Relaxed structures from a DFT study of these cases:
- TiCl4 adsorbed on TiN(111), with a full layer of O in the places of the next N, and H on one O in three
- the reaction O-H* + TiCl4 → O-TiCl3* + HCl on TiN(111), with a full layer of O in the places of the next N, and H on one O in three

They can include metastable forms and reference structures, such as a clean host or a free molecule. Learned potentials proposed many of the starting structures, and made any amorphous part.

A slab (Cl4H4N36O24Ti49), relaxed in r2SCAN+rVV10 with the first 48 atoms held:
117
Lattice="10.3475 0 0 -5.1737 8.9612 0 0 0 27.5" pbc="T T F"
O 1.725 0 6
O 6.898 0 6
O -0.862 1.494 6
O 4.312 1.494 6
O 1.725 2.987 6
O 6.898 2.987 6
O -0.862 4.481 6
O 4.312 4.481 6
O -3.449 5.974 6
O 1.725 5.974 6
O -0.862 7.468 6
O 4.312 7.468 6
Ti 3.449 0 6.95
Ti 8.623 0 6.95
Ti 0.862 1.494 6.95
Ti 6.036 1.494 6.95
Ti -1.725 2.987 6.95
Ti 3.449 2.987 6.95
Ti 0.862 4.481 6.95
Ti 6.036 4.481 6.95
Ti -1.725 5.974 6.95
Ti 3.449 5.974 6.95
Ti -4.312 7.468 6.95
Ti 0.862 7.468 6.95
N 0 0 8.17
N 5.174 0 8.17
N 2.587 1.494 8.17
N 7.761 1.494 8.17
N 0 2.987 8.17
N 5.174 2.987 8.17
N -2.587 4.481 8.17
N 2.587 4.481 8.17
N 0 5.974 8.17
N 5.174 5.974 8.17
N -2.587 7.468 8.17
N 2.587 7.468 8.17
Ti 1.725 0 9.389
Ti 6.898 0 9.389
Ti -0.862 1.494 9.389
Ti 4.312 1.494 9.389
Ti 1.725 2.987 9.389
Ti 6.898 2.987 9.389
Ti -0.862 4.481 9.389
Ti 4.312 4.481 9.389
Ti -3.449 5.974 9.389
Ti 1.725 5.974 9.389
Ti -0.862 7.468 9.389
Ti 4.312 7.468 9.389
N 0.858 1.493 10.613
N 6.033 1.499 10.614
N -1.723 2.99 10.614
N 3.453 2.985 10.61
N 0.864 4.477 10.613
N 6.032 4.479 10.612
N -1.725 5.977 10.611
N 3.45 5.978 10.615
N -4.309 7.464 10.615
N 0.869 7.467 10.612
N -1.728 8.955 10.612
N 3.446 8.957 10.611
Ti 2.588 1.495 11.824
Ti 7.763 1.488 11.824
Ti 0.001 2.988 11.837
Ti 2.599 4.48 11.841
Ti 7.75 4.488 11.84
Ti -0.005 5.971 11.822
Ti 5.173 5.973 11.831
Ti 5.168 8.948 11.84
Ti 0 8.959 11.827
Ti 5.171 2.997 11.856
Ti -2.592 7.462 11.856
Ti 2.596 7.465 11.856
N -0.86 1.502 13.065
N 4.314 1.501 13.065
N 1.712 2.986 13.064
N 6.886 2.984 13.06
N -0.854 4.468 13.065
N 4.32 4.474 13.07
N -3.448 5.982 13.069
N 1.728 5.982 13.061
N -0.874 7.466 13.066
N 4.302 7.465 13.072
N -3.441 8.952 13.061
N 1.731 8.952 13.067
Ti 6.071 4.512 14.237
Ti 3.461 5.928 14.232
Ti 5.993 7.482 14.236
Ti 3.485 0.062 14.269
Ti 8.653 0.066 14.267
Ti 0.897 1.425 14.25
Ti 6.066 1.43 14.259
Ti 3.377 2.985 14.256
Ti 8.543 2.992 14.255
Ti 0.908 4.545 14.259
Ti -1.685 5.911 14.251
Ti 0.789 7.469 14.258
O -0.006 0.011 15.224
O 2.583 1.492 15.248
O 7.76 1.496 15.249
O 2.586 4.466 15.237
O 7.762 4.474 15.235
O 0.001 5.97 15.249
O 5.173 2.976 15.346
O -0.002 8.958 15.25
O -0.001 2.987 15.381
O -2.578 7.476 15.354
O 2.573 7.475 15.355
O 5.173 5.987 15.524
H 0 2.986 16.347
H 5.175 3.076 16.335
H -2.593 7.304 16.329
H 2.585 7.299 16.33
Ti 5.176 6.031 17.426
Cl -2.902 6.017 17.917
Cl 2.909 6.018 17.922
Cl 5.176 8.173 18.081
Cl 5.178 3.836 18.176

A slab (Cl4H4N36O24Ti49), relaxed in r2SCAN+rVV10 with the first 48 atoms held:
117
Lattice="10.3475 0 0 -5.1737 8.9612 0 0 0 27.5" pbc="T T F"
O 1.725 0 6
O 6.898 0 6
O -0.862 1.494 6
O 4.312 1.494 6
O 1.725 2.987 6
O 6.898 2.987 6
O -0.862 4.481 6
O 4.312 4.481 6
O -3.449 5.974 6
O 1.725 5.974 6
O -0.862 7.468 6
O 4.312 7.468 6
Ti 3.449 0 6.95
Ti 8.623 0 6.95
Ti 0.862 1.494 6.95
Ti 6.036 1.494 6.95
Ti -1.725 2.987 6.95
Ti 3.449 2.987 6.95
Ti 0.862 4.481 6.95
Ti 6.036 4.481 6.95
Ti -1.725 5.974 6.95
Ti 3.449 5.974 6.95
Ti -4.312 7.468 6.95
Ti 0.862 7.468 6.95
N 0 0 8.17
N 5.174 0 8.17
N 2.587 1.494 8.17
N 7.761 1.494 8.17
N 0 2.987 8.17
N 5.174 2.987 8.17
N -2.587 4.481 8.17
N 2.587 4.481 8.17
N 0 5.974 8.17
N 5.174 5.974 8.17
N -2.587 7.468 8.17
N 2.587 7.468 8.17
Ti 1.725 0 9.389
Ti 6.898 0 9.389
Ti -0.862 1.494 9.389
Ti 4.312 1.494 9.389
Ti 1.725 2.987 9.389
Ti 6.898 2.987 9.389
Ti -0.862 4.481 9.389
Ti 4.312 4.481 9.389
Ti -3.449 5.974 9.389
Ti 1.725 5.974 9.389
Ti -0.862 7.468 9.389
Ti 4.312 7.468 9.389
N 0.86 1.497 10.612
N 6.034 1.496 10.613
N -1.721 2.987 10.612
N 3.453 2.987 10.612
N 0.86 4.477 10.613
N 6.034 4.476 10.611
N -1.727 5.978 10.612
N 3.447 5.978 10.611
N -4.307 7.467 10.612
N 0.866 7.467 10.613
N -1.727 8.957 10.612
N 3.447 8.957 10.611
Ti 2.586 1.494 11.832
Ti 7.761 1.492 11.832
Ti 0 2.987 11.847
Ti 5.174 2.988 11.849
Ti -2.586 4.48 11.831
Ti 2.587 4.48 11.831
Ti -0.003 5.973 11.832
Ti 5.172 5.972 11.829
Ti -2.587 7.468 11.849
Ti 2.587 7.467 11.849
Ti -5.174 8.96 11.831
Ti 0 8.96 11.834
N -0.858 1.503 13.067
N 4.316 1.502 13.069
N 1.712 2.986 13.067
N 6.887 2.985 13.065
N -0.856 4.469 13.067
N 4.317 4.467 13.064
N -3.443 5.983 13.064
N 1.728 5.983 13.065
N -0.875 7.467 13.069
N 4.298 7.468 13.064
N -3.443 8.95 13.065
N 1.73 8.95 13.068
Ti 6.072 4.546 14.247
Ti 3.489 5.908 14.246
Ti 5.958 7.464 14.246
Ti 3.487 0.064 14.258
Ti 8.659 0.065 14.257
Ti 0.899 1.421 14.251
Ti 6.074 1.426 14.257
Ti 3.371 2.985 14.256
Ti 8.542 2.989 14.251
Ti 0.905 4.548 14.253
Ti -1.685 5.907 14.257
Ti 0.785 7.467 14.256
O 2.583 1.491 15.261
O 7.761 1.494 15.26
O 2.587 4.479 15.257
O 7.759 4.48 15.258
O 0.001 5.97 15.261
O 5.173 5.972 15.27
O -0.001 8.959 15.259
O 5.172 8.959 15.257
O -0.001 2.985 15.38
O 5.172 2.988 15.365
O -2.589 7.463 15.366
O 2.589 7.466 15.366
H -0.001 2.982 16.344
H 5.219 3.07 16.333
H 2.637 7.381 16.333
H -2.683 7.461 16.333
Cl 6.007 4.013 18.249
Cl 3.075 6.224 18.241
Cl -3.893 7.659 18.247
Ti 5.178 5.966 18.888
Cl 5.174 5.965 21.066

A slab (Cl4H4N36O24Ti49), relaxed in r2SCAN+rVV10 with the first 48 atoms held:
117
Lattice="10.3475 0 0 -5.1737 8.9612 0 0 0 27.5" pbc="T T F"
O 1.725 0 6
O 6.898 0 6
O -0.862 1.494 6
O 4.312 1.494 6
O 1.725 2.987 6
O 6.898 2.987 6
O -0.862 4.481 6
O 4.312 4.481 6
O -3.449 5.974 6
O 1.725 5.974 6
O -0.862 7.468 6
O 4.312 7.468 6
Ti 3.449 0 6.95
Ti 8.623 0 6.95
Ti 0.862 1.494 6.95
Ti 6.036 1.494 6.95
Ti -1.725 2.987 6.95
Ti 3.449 2.987 6.95
Ti 0.862 4.481 6.95
Ti 6.036 4.481 6.95
Ti -1.725 5.974 6.95
Ti 3.449 5.974 6.95
Ti -4.312 7.468 6.95
Ti 0.862 7.468 6.95
N 0 0 8.17
N 5.174 0 8.17
N 2.587 1.494 8.17
N 7.761 1.494 8.17
N 0 2.987 8.17
N 5.174 2.987 8.17
N -2.587 4.481 8.17
N 2.587 4.481 8.17
N 0 5.974 8.17
N 5.174 5.974 8.17
N -2.587 7.468 8.17
N 2.587 7.468 8.17
Ti 1.725 0 9.389
Ti 6.898 0 9.389
Ti -0.862 1.494 9.389
Ti 4.312 1.494 9.389
Ti 1.725 2.987 9.389
Ti 6.898 2.987 9.389
Ti -0.862 4.481 9.389
Ti 4.312 4.481 9.389
Ti -3.449 5.974 9.389
Ti 1.725 5.974 9.389
Ti -0.862 7.468 9.389
Ti 4.312 7.468 9.389
N 0.86 1.497 10.611
N 6.034 1.497 10.613
N -1.72 2.987 10.613
N 3.453 2.986 10.611
N 0.859 4.476 10.613
N 6.034 4.477 10.611
N -1.727 5.976 10.612
N 3.448 5.978 10.613
N -4.307 7.467 10.612
N 0.866 7.467 10.612
N -1.727 8.957 10.612
N 3.447 8.957 10.611
Ti 2.585 1.494 11.829
Ti 7.759 1.492 11.833
Ti 5.173 2.988 11.849
Ti 2.587 4.479 11.831
Ti 7.759 4.478 11.834
Ti -0.001 5.973 11.831
Ti 5.174 5.975 11.833
Ti -2.586 7.468 11.848
Ti 2.588 7.468 11.846
Ti 0 8.96 11.831
Ti 5.174 8.959 11.83
Ti 0.001 2.986 11.85
N -0.857 1.501 13.065
N 4.317 1.503 13.064
N 1.712 2.988 13.065
N 6.886 2.985 13.068
N -0.857 4.469 13.068
N 4.318 4.47 13.066
N -3.444 5.982 13.068
N 1.729 5.983 13.066
N -0.875 7.466 13.065
N 4.299 7.466 13.067
N -3.444 8.949 13.064
N 1.731 8.95 13.067
Ti 3.485 0.067 14.248
Ti 0.902 1.426 14.247
Ti 3.372 2.985 14.247
Ti 0.78 7.468 14.25
Ti 8.665 0.065 14.252
Ti 6.076 1.426 14.255
Ti 8.547 2.984 14.255
Ti 0.899 4.546 14.255
Ti 6.075 4.545 14.257
Ti -1.687 5.905 14.257
Ti 3.487 5.903 14.252
Ti 5.959 7.465 14.256
O 2.587 1.491 15.271
O 7.762 1.488 15.26
O 2.584 4.479 15.256
O 7.76 4.478 15.26
O 0 5.975 15.261
O 5.17 5.971 15.26
O -0.001 8.96 15.257
O 5.173 8.958 15.256
O 0.002 2.986 15.367
O 5.172 2.983 15.366
O -2.59 7.467 15.367
O 2.585 7.466 15.381
H 0.048 2.905 16.334
H 5.078 2.982 16.334
H -2.542 7.548 16.334
H 2.578 7.467 16.345
Cl 0.48 1.706 18.233
Cl 3.827 3.207 18.232
Cl -1.72 8.52 18.234
Ti 2.586 1.491 18.879
Cl 2.586 1.493 21.057

A slab (Cl4H4N36O24Ti49), relaxed in r2SCAN+rVV10 with the first 48 atoms held:
117
Lattice="10.3475 0 0 -5.1737 8.9612 0 0 0 27.5" pbc="T T F"
O 1.725 0 6
O 6.898 0 6
O -0.862 1.494 6
O 4.312 1.494 6
O 1.725 2.987 6
O 6.898 2.987 6
O -0.862 4.481 6
O 4.312 4.481 6
O -3.449 5.974 6
O 1.725 5.974 6
O -0.862 7.468 6
O 4.312 7.468 6
Ti 3.449 0 6.95
Ti 8.623 0 6.95
Ti 0.862 1.494 6.95
Ti 6.036 1.494 6.95
Ti -1.725 2.987 6.95
Ti 3.449 2.987 6.95
Ti 0.862 4.481 6.95
Ti 6.036 4.481 6.95
Ti -1.725 5.974 6.95
Ti 3.449 5.974 6.95
Ti -4.312 7.468 6.95
Ti 0.862 7.468 6.95
N 0 0 8.17
N 5.174 0 8.17
N 2.587 1.494 8.17
N 7.761 1.494 8.17
N 0 2.987 8.17
N 5.174 2.987 8.17
N -2.587 4.481 8.17
N 2.587 4.481 8.17
N 0 5.974 8.17
N 5.174 5.974 8.17
N -2.587 7.468 8.17
N 2.587 7.468 8.17
Ti 1.725 0 9.389
Ti 6.898 0 9.389
Ti -0.862 1.494 9.389
Ti 4.312 1.494 9.389
Ti 1.725 2.987 9.389
Ti 6.898 2.987 9.389
Ti -0.862 4.481 9.389
Ti 4.312 4.481 9.389
Ti -3.449 5.974 9.389
Ti 1.725 5.974 9.389
Ti -0.862 7.468 9.389
Ti 4.312 7.468 9.389
N 3.446 0 10.612
N 0.866 1.491 10.613
N 6.038 1.499 10.612
N -1.717 2.986 10.611
N 3.454 2.987 10.613
N 0.859 4.479 10.615
N 6.037 4.481 10.613
N -1.727 5.976 10.609
N 3.442 5.977 10.613
N 0.859 7.47 10.611
N 6.035 7.463 10.612
N 3.445 8.955 10.611
Ti 5.17 0.01 11.834
Ti 2.588 1.506 11.831
Ti 7.769 1.493 11.843
Ti 0.015 2.971 11.841
Ti 5.174 2.99 11.849
Ti -2.579 4.47 11.818
Ti 2.585 4.47 11.848
Ti -0.004 5.978 11.838
Ti 5.157 5.97 11.829
Ti -2.592 7.471 11.846
Ti 2.571 7.467 11.834
Ti 5.169 8.96 11.831
N -0.865 1.506 13.055
N 4.305 1.494 13.075
N 1.714 2.988 13.073
N 6.881 2.986 13.061
N -0.866 4.481 13.071
N 4.32 4.476 13.059
N -3.444 5.982 13.062
N 1.737 5.985 13.066
N -0.868 7.448 13.051
N 4.318 7.47 13.074
N 1.734 8.945 13.063
N -3.452 8.955 13.062
Ti 0.836 1.439 14.202
Ti 6.071 1.425 14.245
Ti 3.415 3.034 14.217
Ti 8.541 2.993 14.242
Ti 0.903 4.545 14.248
Ti 6.077 4.541 14.242
Ti -1.673 8.907 14.238
Ti 8.663 0.06 14.254
Ti 3.487 5.91 14.257
Ti -1.716 5.974 14.336
Ti 0.795 7.471 14.25
Ti 6.031 7.473 14.343
O -2.595 7.468 15.246
O 5.173 0.011 15.273
O 7.763 1.494 15.25
O -2.582 4.481 15.256
O 2.583 4.48 15.266
O -0.004 5.965 15.257
O 5.176 5.98 15.254
O -5.171 8.955 15.267
O 2.585 1.483 15.374
O -0.009 2.987 15.384
O 5.18 2.991 15.368
O 2.586 7.47 15.373
H 2.634 1.343 16.336
H 5.267 2.939 16.335
H -0.054 2.998 16.346
H 2.495 7.479 16.339
Cl 3.049 0.209 18.206
Cl 6.157 2.101 18.224
Cl 1.12 7.392 18.213
Ti 5.17 0.222 18.865
Cl 5.157 0.222 21.043

A slab (Cl4H4N36O24Ti49), relaxed in r2SCAN+rVV10 with the first 48 atoms held:
117
Lattice="10.3475 0 0 -5.1737 8.9612 0 0 0 27.5" pbc="T T F"
O 1.725 0 6
O 6.898 0 6
O -0.862 1.494 6
O 4.312 1.494 6
O 1.725 2.987 6
O 6.898 2.987 6
O -0.862 4.481 6
O 4.312 4.481 6
O -3.449 5.974 6
O 1.725 5.974 6
O -0.862 7.468 6
O 4.312 7.468 6
Ti 3.449 0 6.95
Ti 8.623 0 6.95
Ti 0.862 1.494 6.95
Ti 6.036 1.494 6.95
Ti -1.725 2.987 6.95
Ti 3.449 2.987 6.95
Ti 0.862 4.481 6.95
Ti 6.036 4.481 6.95
Ti -1.725 5.974 6.95
Ti 3.449 5.974 6.95
Ti -4.312 7.468 6.95
Ti 0.862 7.468 6.95
N 0 0 8.17
N 5.174 0 8.17
N 2.587 1.494 8.17
N 7.761 1.494 8.17
N 0 2.987 8.17
N 5.174 2.987 8.17
N -2.587 4.481 8.17
N 2.587 4.481 8.17
N 0 5.974 8.17
N 5.174 5.974 8.17
N -2.587 7.468 8.17
N 2.587 7.468 8.17
Ti 1.725 0 9.389
Ti 6.898 0 9.389
Ti -0.862 1.494 9.389
Ti 4.312 1.494 9.389
Ti 1.725 2.987 9.389
Ti 6.898 2.987 9.389
Ti -0.862 4.481 9.389
Ti 4.312 4.481 9.389
Ti -3.449 5.974 9.389
Ti 1.725 5.974 9.389
Ti -0.862 7.468 9.389
Ti 4.312 7.468 9.389
N 0.86 1.498 10.611
N 6.034 1.497 10.613
N -1.72 2.987 10.613
N 3.454 2.986 10.611
N 0.86 4.476 10.613
N 6.034 4.477 10.611
N -1.727 5.976 10.612
N 3.448 5.978 10.612
N -4.307 7.467 10.612
N 0.866 7.467 10.612
N -1.727 8.957 10.611
N 3.446 8.957 10.61
Ti 2.585 1.494 11.829
Ti 7.76 1.492 11.833
Ti 5.174 2.988 11.849
Ti 2.588 4.479 11.831
Ti 7.759 4.478 11.835
Ti -0.001 5.973 11.831
Ti 5.173 5.974 11.833
Ti -2.586 7.467 11.848
Ti 2.588 7.468 11.846
Ti 0 8.959 11.831
Ti 5.173 8.96 11.829
Ti 0.001 2.987 11.85
N -0.857 1.502 13.066
N 4.316 1.503 13.064
N 1.713 2.987 13.064
N 6.886 2.986 13.069
N -0.859 4.469 13.068
N 4.319 4.47 13.067
N -3.443 5.981 13.069
N 1.73 5.983 13.065
N -0.876 7.465 13.066
N 4.298 7.467 13.066
N 1.731 8.949 13.066
N -3.444 8.95 13.063
Ti 0.901 1.425 14.249
Ti 6.074 1.427 14.25
Ti 3.371 2.986 14.249
Ti 0.899 4.544 14.249
Ti 0.78 7.467 14.25
Ti 5.96 7.466 14.25
Ti 3.486 0.066 14.251
Ti 8.664 0.065 14.252
Ti 8.545 2.983 14.259
Ti 6.074 4.547 14.26
Ti -1.685 5.904 14.26
Ti 3.487 5.904 14.252
O 2.586 1.49 15.271
O 7.758 1.488 15.26
O 2.586 4.478 15.256
O 7.76 4.478 15.262
O 0.002 5.972 15.26
O 5.172 5.975 15.26
O -0.003 8.958 15.256
O 5.173 8.96 15.256
O 0.002 2.983 15.367
O 5.169 2.985 15.367
O -2.587 7.469 15.367
O 2.585 7.466 15.382
H 5.122 2.905 16.334
H 0.093 2.98 16.334
H 2.578 7.467 16.346
H -2.63 7.55 16.334
Cl 4.69 1.719 18.242
Cl 1.334 3.201 18.243
Cl -3.447 8.515 18.242
Ti 2.584 1.491 18.888
Cl 2.585 1.492 21.066

A slab (Cl4H4N36O24Ti49), relaxed in r2SCAN+rVV10 with the first 48 atoms held:
117
Lattice="10.3475 0 0 -5.1737 8.9612 0 0 0 27.5" pbc="T T F"
O 1.725 0 6
O 6.898 0 6
O -0.862 1.494 6
O 4.312 1.494 6
O 1.725 2.987 6
O 6.898 2.987 6
O -0.862 4.481 6
O 4.312 4.481 6
O -3.449 5.974 6
O 1.725 5.974 6
O -0.862 7.468 6
O 4.312 7.468 6
Ti 3.449 0 6.95
Ti 8.623 0 6.95
Ti 0.862 1.494 6.95
Ti 6.036 1.494 6.95
Ti -1.725 2.987 6.95
Ti 3.449 2.987 6.95
Ti 0.862 4.481 6.95
Ti 6.036 4.481 6.95
Ti -1.725 5.974 6.95
Ti 3.449 5.974 6.95
Ti -4.312 7.468 6.95
Ti 0.862 7.468 6.95
N 0 0 8.17
N 5.174 0 8.17
N 2.587 1.494 8.17
N 7.761 1.494 8.17
N 0 2.987 8.17
N 5.174 2.987 8.17
N -2.587 4.481 8.17
N 2.587 4.481 8.17
N 0 5.974 8.17
N 5.174 5.974 8.17
N -2.587 7.468 8.17
N 2.587 7.468 8.17
Ti 1.725 0 9.389
Ti 6.898 0 9.389
Ti -0.862 1.494 9.389
Ti 4.312 1.494 9.389
Ti 1.725 2.987 9.389
Ti 6.898 2.987 9.389
Ti -0.862 4.481 9.389
Ti 4.312 4.481 9.389
Ti -3.449 5.974 9.389
Ti 1.725 5.974 9.389
Ti -0.862 7.468 9.389
Ti 4.312 7.468 9.389
N 0.86 1.497 10.612
N 6.034 1.497 10.611
N -1.72 2.986 10.611
N 3.453 2.987 10.613
N 0.86 4.477 10.612
N 6.034 4.476 10.612
N -1.726 5.977 10.612
N 3.447 5.977 10.612
N -4.307 7.467 10.612
N 0.866 7.467 10.612
N -1.727 8.958 10.611
N 3.447 8.957 10.611
Ti 5.174 0 11.831
Ti 2.585 1.493 11.831
Ti 7.759 1.492 11.829
Ti 0 2.988 11.849
Ti 5.174 2.987 11.848
Ti -2.586 4.478 11.83
Ti 2.587 4.479 11.833
Ti -0.001 5.974 11.832
Ti 5.174 5.973 11.832
Ti -2.586 7.468 11.846
Ti 2.587 7.468 11.849
Ti 5.173 8.959 11.831
N -0.858 1.502 13.063
N 4.315 1.504 13.066
N 1.713 2.987 13.068
N 6.886 2.986 13.064
N -0.855 4.469 13.066
N 4.316 4.469 13.067
N -3.443 5.984 13.065
N 1.73 5.982 13.069
N -0.876 7.467 13.066
N 4.299 7.465 13.065
N -3.443 8.948 13.065
N 1.73 8.95 13.064
Ti 8.659 0.065 14.25
Ti 0.9 1.426 14.249
Ti 6.075 1.426 14.25
Ti 8.545 2.986 14.25
Ti 3.49 0.065 14.251
Ti 3.37 2.985 14.259
Ti 0.899 4.546 14.26
Ti 6.073 4.545 14.251
Ti -1.688 5.903 14.25
Ti 3.489 5.906 14.258
Ti 0.786 7.465 14.251
Ti 5.955 7.469 14.251
O 2.584 1.489 15.259
O 7.76 1.492 15.273
O 2.586 4.479 15.261
O 7.76 4.478 15.257
O -0.002 5.975 15.26
O 5.177 5.972 15.259
O -0.001 8.96 15.256
O 5.172 8.959 15.255
O -0.003 2.984 15.366
O 5.174 2.984 15.366
O -2.588 7.466 15.38
O 2.588 7.469 15.366
H -0.052 2.897 16.333
H 5.267 2.987 16.333
H -2.591 7.462 16.345
H 2.542 7.549 16.333
Cl -0.49 1.747 18.217
Cl 6.484 3.21 18.231
Cl 1.73 8.52 18.226
Ti 7.751 1.505 18.859
Cl 7.758 1.503 21.036

A slab (Cl3H3N36O24Ti49), relaxed in r2SCAN+rVV10 with the first 48 atoms held:
115
Lattice="10.3475 0 0 -5.1737 8.9612 0 0 0 27.5" pbc="T T F"
O 1.725 0 6
O 6.898 0 6
O -0.862 1.494 6
O 4.312 1.494 6
O 1.725 2.987 6
O 6.898 2.987 6
O -0.862 4.481 6
O 4.312 4.481 6
O -3.449 5.974 6
O 1.725 5.974 6
O -0.862 7.468 6
O 4.312 7.468 6
Ti 3.449 0 6.95
Ti 8.623 0 6.95
Ti 0.862 1.494 6.95
Ti 6.036 1.494 6.95
Ti -1.725 2.987 6.95
Ti 3.449 2.987 6.95
Ti 0.862 4.481 6.95
Ti 6.036 4.481 6.95
Ti -1.725 5.974 6.95
Ti 3.449 5.974 6.95
Ti -4.312 7.468 6.95
Ti 0.862 7.468 6.95
N 0 0 8.17
N 5.174 0 8.17
N 2.587 1.494 8.17
N 7.761 1.494 8.17
N 0 2.987 8.17
N 5.174 2.987 8.17
N -2.587 4.481 8.17
N 2.587 4.481 8.17
N 0 5.974 8.17
N 5.174 5.974 8.17
N -2.587 7.468 8.17
N 2.587 7.468 8.17
Ti 1.725 0 9.389
Ti 6.898 0 9.389
Ti -0.862 1.494 9.389
Ti 4.312 1.494 9.389
Ti 1.725 2.987 9.389
Ti 6.898 2.987 9.389
Ti -0.862 4.481 9.389
Ti 4.312 4.481 9.389
Ti -3.449 5.974 9.389
Ti 1.725 5.974 9.389
Ti -0.862 7.468 9.389
Ti 4.312 7.468 9.389
N 8.621 0 10.609
N 0.858 1.497 10.615
N 6.036 1.495 10.614
N -1.719 2.993 10.614
N 3.453 2.984 10.611
N 0.866 4.482 10.613
N 6.034 4.476 10.613
N -1.725 5.978 10.614
N 3.45 5.975 10.614
N 0.866 7.467 10.611
N 6.032 7.466 10.612
N -1.732 8.955 10.612
Ti 5.161 -0.001 11.818
Ti 2.587 1.495 11.836
Ti 7.771 1.502 11.817
Ti 0.006 3.001 11.838
Ti 2.601 4.475 11.842
Ti 7.755 4.488 11.85
Ti -0.006 5.973 11.832
Ti 5.183 5.966 11.822
Ti -2.61 7.464 11.844
Ti 2.593 7.47 11.849
Ti 5.173 8.96 11.833
Ti 5.175 2.986 11.854
N 4.316 1.506 13.063
N 9.481 1.489 13.074
N 1.707 2.981 13.069
N 6.887 2.986 13.059
N -0.855 4.463 13.071
N 4.314 4.483 13.072
N -3.441 5.983 13.065
N 1.717 5.984 13.054
N -0.857 7.467 13.069
N 4.306 7.469 13.056
N -3.44 8.95 13.057
N 1.729 8.952 13.058
Ti 3.499 0.06 14.244
Ti 6.069 1.424 14.235
Ti 6.069 4.509 14.218
Ti 3.407 5.958 14.246
Ti 5.993 7.488 14.21
Ti 8.628 0.011 14.333
Ti 0.894 1.417 14.25
Ti 3.367 2.981 14.254
Ti 8.539 2.993 14.255
Ti 0.906 4.536 14.254
Ti -1.685 5.905 14.251
Ti 0.864 7.457 14.338
O 2.59 7.481 15.23
O 2.584 1.483 15.254
O 7.764 1.49 15.253
O 2.598 4.473 15.266
O 7.755 4.487 15.265
O -0.001 5.979 15.258
O 0.002 8.95 15.251
O 5.162 8.955 15.266
O -0.001 2.982 15.385
O 5.175 2.967 15.352
O -2.577 7.475 15.353
O 5.157 5.981 15.487
H 0.007 2.973 16.348
H 5.23 3.008 16.324
H -2.64 7.513 16.324
Ti 5.048 6.03 17.331
Cl 3.086 6.533 18.13
Cl 5.596 4.051 18.188
Cl -3.832 7.476 18.172
